Relaxed structures from a DFT study of atomic Mo adsorbed on Si-terminated hexagonal MoSi2(10-11)

They can include metastable forms and reference structures, such as a clean host or a free molecule. Learned potentials proposed many of the starting structures, and made any amorphous part.

A slab (Mo19Si42), relaxed in rev-vdW-DF2 with the first 27 atoms held:
61
Lattice="10.3614 0 0 -1.1248 10.3002 0 0 0 20" pbc="T T F"
Si 4.466 0.665 6
Si 9.451 2.389 6.018
Si 7.545 4.098 6
Si 2.169 5.822 6.018
Si 0.262 7.532 6
Si 5.248 9.255 6.018
Si 1.502 1.751 6.596
Si 4.58 5.184 6.596
Si 7.659 8.617 6.596
Si 7.383 1.099 7.139
Mo 5.476 2.832 7.148
Si 0.1 4.532 7.139
Mo 8.555 6.265 7.148
Si 3.179 7.965 7.139
Mo 1.273 9.699 7.148
Mo 9.818 0.487 7.717
Mo 2.536 3.92 7.717
Mo 5.614 7.354 7.717
Si 3.408 1.566 8.296
Mo 8.417 3.292 8.287
Si 6.487 4.999 8.296
Mo 1.134 6.726 8.287
Si -0.796 8.433 8.296
Mo 4.213 10.159 8.287
Si 0.491 2.657 8.839
Si 3.57 6.09 8.839
Si 6.649 9.524 8.839
Si 1.381 0.376 9.379
Si 6.363 2.104 9.4
Si 4.467 3.815 9.388
Si 9.475 5.507 9.406
Si 7.57 7.216 9.356
Si 2.128 8.968 9.424
Si 8.771 1.47 10.07
Si 1.513 4.908 10.08
Si 4.5 8.339 10.055
Mo 2.344 2.551 10.482
Mo 5.483 6.007 10.546
Mo 8.493 9.394 10.496
Si 4.237 0.811 10.566
Si 7.376 4.229 10.559
Si 0.088 7.674 10.601
Mo 6.662 0.251 11.129
Mo 9.797 3.598 11.181
Mo 2.535 7.044 11.196
Si 6.451 8.268 11.524
Mo 5.255 3.017 11.62
Mo 8.366 6.431 11.637
Mo 1.032 9.902 11.626
Si 0.297 1.243 11.865
Si 3.353 4.666 11.874
Si 7.696 2.385 12.238
Si 0.399 5.806 12.238
Si 3.429 9.331 12.278
Si 3.186 1.71 12.818
Si 1.49 3.444 12.858
Si 6.174 4.848 12.925
Si 4.377 7.005 12.934
Si 9.345 8.586 12.871
Si 7.528 10.239 12.862
Mo 6.731 7.054 13.521

A slab (Mo19Si42), relaxed in rev-vdW-DF2 with the first 27 atoms held:
61
Lattice="10.3614 0 0 -1.1248 10.3002 0 0 0 20" pbc="T T F"
Si 4.466 0.665 6
Si 9.451 2.389 6.018
Si 7.545 4.098 6
Si 2.169 5.822 6.018
Si 0.262 7.532 6
Si 5.248 9.255 6.018
Si 1.502 1.751 6.596
Si 4.58 5.184 6.596
Si 7.659 8.617 6.596
Si 7.383 1.099 7.139
Mo 5.476 2.832 7.148
Si 0.1 4.532 7.139
Mo 8.555 6.265 7.148
Si 3.179 7.965 7.139
Mo 1.273 9.699 7.148
Mo 9.818 0.487 7.717
Mo 2.536 3.92 7.717
Mo 5.614 7.354 7.717
Si 3.408 1.566 8.296
Mo 8.417 3.292 8.287
Si 6.487 4.999 8.296
Mo 1.134 6.726 8.287
Si -0.796 8.433 8.296
Mo 4.213 10.159 8.287
Si 0.491 2.657 8.839
Si 3.57 6.09 8.839
Si 6.649 9.524 8.839
Si 1.384 0.375 9.375
Si 6.333 2.099 9.422
Si 4.468 3.81 9.379
Si 9.452 5.531 9.405
Si 7.554 7.236 9.37
Si 2.161 8.974 9.437
Si 8.745 1.478 10.105
Si 1.5 4.898 10.064
Si 4.574 8.363 10.102
Mo 2.355 2.552 10.468
Mo 5.422 6.005 10.493
Mo 8.476 9.419 10.509
Si 4.27 0.811 10.619
Si 7.353 4.268 10.586
Si 0.09 7.695 10.562
Mo 9.787 3.619 11.156
Mo 2.523 7.028 11.167
Mo 6.674 0.163 11.305
Mo 5.254 3.077 11.637
Mo 8.396 6.418 11.579
Mo 1.031 9.93 11.612
Si 0.272 1.278 11.833
Si 3.391 4.718 11.836
Si 6.621 8.062 11.884
Si 0.426 5.816 12.206
Si 7.658 2.459 12.26
Si 3.305 9.211 12.379
Si 3.203 1.748 12.825
Si 1.451 3.413 12.813
Si 6.302 5.226 12.824
Si -0.879 8.467 12.792
Si 4.575 7.051 12.884
Si 7.794 10.222 12.957
Mo 5.457 9.414 13.512

A slab (Mo19Si42), relaxed in rev-vdW-DF2 with the first 27 atoms held:
61
Lattice="10.3614 0 0 -1.1248 10.3002 0 0 0 20" pbc="T T F"
Si 4.466 0.665 6
Si 9.451 2.389 6.018
Si 7.545 4.098 6
Si 2.169 5.822 6.018
Si 0.262 7.532 6
Si 5.248 9.255 6.018
Si 1.502 1.751 6.596
Si 4.58 5.184 6.596
Si 7.659 8.617 6.596
Si 7.383 1.099 7.139
Mo 5.476 2.832 7.148
Si 0.1 4.532 7.139
Mo 8.555 6.265 7.148
Si 3.179 7.965 7.139
Mo 1.273 9.699 7.148
Mo 9.818 0.487 7.717
Mo 2.536 3.92 7.717
Mo 5.614 7.354 7.717
Si 3.408 1.566 8.296
Mo 8.417 3.292 8.287
Si 6.487 4.999 8.296
Mo 1.134 6.726 8.287
Si -0.796 8.433 8.296
Mo 4.213 10.159 8.287
Si 0.491 2.657 8.839
Si 3.57 6.09 8.839
Si 6.649 9.524 8.839
Si 1.412 0.349 9.356
Si 6.331 2.101 9.424
Si 4.46 3.809 9.379
Si 9.443 5.537 9.4
Si 7.546 7.249 9.387
Si 2.192 8.94 9.406
Si 8.704 1.472 10.055
Si 1.489 4.903 10.071
Si 4.591 8.341 10.08
Mo 2.336 2.527 10.496
Mo 5.423 5.984 10.482
Mo 8.562 9.44 10.547
Si 4.292 0.807 10.602
Si 7.316 4.245 10.566
Si 0.093 7.662 10.559
Mo 9.741 3.685 11.131
Mo 6.739 0.177 11.196
Mo 2.514 7.031 11.181
Si 0.294 1.401 11.523
Mo 5.236 3.035 11.626
Mo 8.334 6.449 11.619
Mo 1.084 9.864 11.636
Si 3.376 4.676 11.867
Si 6.434 8.1 11.875
Si 0.414 5.819 12.24
Si 3.478 9.238 12.24
Si 7.633 2.464 12.278
Si 6.266 5.144 12.818
Si 8.579 0.141 12.935
Si 3.186 1.719 12.87
Si 1.367 3.373 12.862
Si 4.569 6.878 12.858
Si 9.252 8.279 12.928
Mo 0.572 0.186 13.52

A slab (Mo19Si42), relaxed in rev-vdW-DF2 with the first 27 atoms held:
61
Lattice="10.3614 0 0 -1.1248 10.3002 0 0 0 20" pbc="T T F"
Si 4.466 0.665 6
Si 9.451 2.389 6.018
Si 7.545 4.098 6
Si 2.169 5.822 6.018
Si 0.262 7.532 6
Si 5.248 9.255 6.018
Si 1.502 1.751 6.596
Si 4.58 5.184 6.596
Si 7.659 8.617 6.596
Si 7.383 1.099 7.139
Mo 5.476 2.832 7.148
Si 0.1 4.532 7.139
Mo 8.555 6.265 7.148
Si 3.179 7.965 7.139
Mo 1.273 9.699 7.148
Mo 9.818 0.487 7.717
Mo 2.536 3.92 7.717
Mo 5.614 7.354 7.717
Si 3.408 1.566 8.296
Mo 8.417 3.292 8.287
Si 6.487 4.999 8.296
Mo 1.134 6.726 8.287
Si -0.796 8.433 8.296
Mo 4.213 10.159 8.287
Si 0.491 2.657 8.839
Si 3.57 6.09 8.839
Si 6.649 9.524 8.839
Si 1.376 0.378 9.382
Si 6.37 2.125 9.412
Si 4.456 3.815 9.359
Si 9.45 5.532 9.429
Si 7.545 7.235 9.372
Si 2.145 8.951 9.433
Si 8.765 1.503 10.102
Si 1.508 4.916 10.095
Si 4.539 8.352 10.127
Mo 2.387 2.551 10.499
Mo 5.425 5.986 10.474
Mo 8.453 9.426 10.512
Si 4.223 0.776 10.56
Si 7.357 4.242 10.583
Si 0.057 7.715 10.594
Mo 6.672 0.239 11.119
Mo 9.824 3.631 11.205
Mo 2.513 7.073 11.217
Mo 5.285 3.037 11.637
Mo 8.343 6.452 11.599
Mo 1.01 9.922 11.614
Si 3.42 4.726 11.844
Si 6.489 8.129 11.848
Si 0.2 1.224 11.9
Si 0.399 5.887 12.232
Si 7.796 2.714 12.511
Si 3.401 9.325 12.478
Si 1.56 3.433 12.839
Si 6.286 5.2 12.808
Si 4.614 6.959 12.844
Si 9.333 8.584 12.84
Si 3.216 1.635 12.867
Si 8.637 0.012 12.979
Mo 6.036 1.102 13.244
